Relaxed crystal structures

Ce2Ni4Al3 (Cmce), relaxed in r2SCAN:
{"group": "Cmce", "cell": {"a": 5.708, "b": 15.553, "c": 6.452}, "sites": [["Ce", "8f", 0, 0.1036, 0.4273], ["Ni", "8e", 0.25, 0.4227, 0.25], ["Ni", "8f", 0, 0.1658, 0.0157], ["Al", "4a", 0, 0, 0], ["Al", "8e", 0.25, 0.262, 0.25]]}

Ni5AlSe (P4/mmm), relaxed in r2SCAN:
{"group": "P4/mmm", "cell": {"a": 3.501, "c": 6.952}, "sites": [["Al", "1a", 0, 0, 0], ["Ni", "1c", 0.5, 0.5, 0], ["Ni", "4i", 0, 0.5, 0.2623], ["Se", "1b", 0, 0, 0.5]]}

Ni5AlP (P4/mmm), relaxed in r2SCAN:
{"group": "P4/mmm", "cell": {"a": 3.54, "c": 6.321}, "sites": [["Al", "1a", 0, 0, 0], ["Ni", "1c", 0.5, 0.5, 0], ["Ni", "4i", 0, 0.5, 0.2903], ["P", "1b", 0, 0, 0.5]]}

Ni5AlSe (P4/mmm), relaxed in r2SCAN:
{"group": "P4/mmm", "cell": {"a": 3.597, "c": 6.517}, "sites": [["Ni", "1a", 0, 0, 0], ["Ni", "4i", 0, 0.5, 0.2639], ["Al", "1c", 0.5, 0.5, 0], ["Se", "1b", 0, 0, 0.5]]}

Ni5AlP (P4/mmm), relaxed in r2SCAN:
{"group": "P4/mmm", "cell": {"a": 3.568, "c": 6.155}, "sites": [["Ni", "1a", 0, 0, 0], ["Ni", "4i", 0, 0.5, 0.2873], ["Al", "1c", 0.5, 0.5, 0], ["P", "1b", 0, 0, 0.5]]}

Ni5AlSi (P4/mmm), relaxed in r2SCAN:
{"group": "P4/mmm", "cell": {"a": 3.599, "c": 6.19}, "sites": [["Ni", "1a", 0, 0, 0], ["Ni", "4i", 0, 0.5, 0.28], ["Al", "1c", 0.5, 0.5, 0], ["Si", "1b", 0, 0, 0.5]]}

Ni5AlGe (P4/mmm), relaxed in r2SCAN:
{"group": "P4/mmm", "cell": {"a": 3.594, "c": 6.439}, "sites": [["Ni", "1a", 0, 0, 0], ["Ni", "4i", 0, 0.5, 0.2667], ["Al", "1c", 0.5, 0.5, 0], ["Ge", "1b", 0, 0, 0.5]]}

Ni8Al2Si (I4/mmm), relaxed in r2SCAN:
{"group": "I4/mmm", "cell": {"a": 3.635, "c": 18.78}, "sites": [["Si", "2a", 0, 0, 0], ["Ni", "8g", 0, 0.5, 0.0711], ["Ni", "4e", 0, 0, 0.1632], ["Al", "4e", 0, 0, 0.3408], ["Ni", "4d", 0, 0.5, 0.25]]}

Ni8Al2Si (P4/mmm), relaxed in r2SCAN:
{"group": "P4/mmm", "cell": {"a": 3.585, "c": 9.656}, "sites": [["Si", "1a", 0, 0, 0], ["Ni", "4i", 0, 0.5, 0.1417], ["Ni", "2g", 0, 0, 0.3245], ["Al", "2h", 0.5, 0.5, 0.3189], ["Ni", "2e", 0, 0.5, 0.5]]}

Ni8Al2P (I4/mmm), relaxed in r2SCAN:
{"group": "I4/mmm", "cell": {"a": 3.583, "c": 19.072}, "sites": [["P", "2a", 0, 0, 0], ["Ni", "8g", 0, 0.5, 0.0684], ["Ni", "4e", 0, 0, 0.1615], ["Al", "4e", 0, 0, 0.3408], ["Ni", "4d", 0, 0.5, 0.25]]}

Ni8Al2Si (Cmmm), relaxed in r2SCAN:
{"group": "Cmmm", "cell": {"a": 3.517, "b": 38.921, "c": 3.481}, "sites": [["Ni", "2b", 0.5, 0, 0], ["Ni", "2d", 0, 0, 0.5], ["Al", "4i", 0, 0.0454, 0], ["Ni", "4j", 0, 0.454, 0.5], ["Ni", "4i", 0, 0.4083, 0], ["Ni", "4j", 0, 0.0918, 0.5], ["Si", "4i", 0, 0.135, 0], ["Ni", "4j", 0, 0.3646, 0.5], ["Ni", "4i", 0, 0.3214, 0], ["Ni", "4j", 0, 0.1793, 0.5], ["Al", "4i", 0, 0.2238, 0], ["Ni", "4j", 0, 0.2738, 0.5]]}
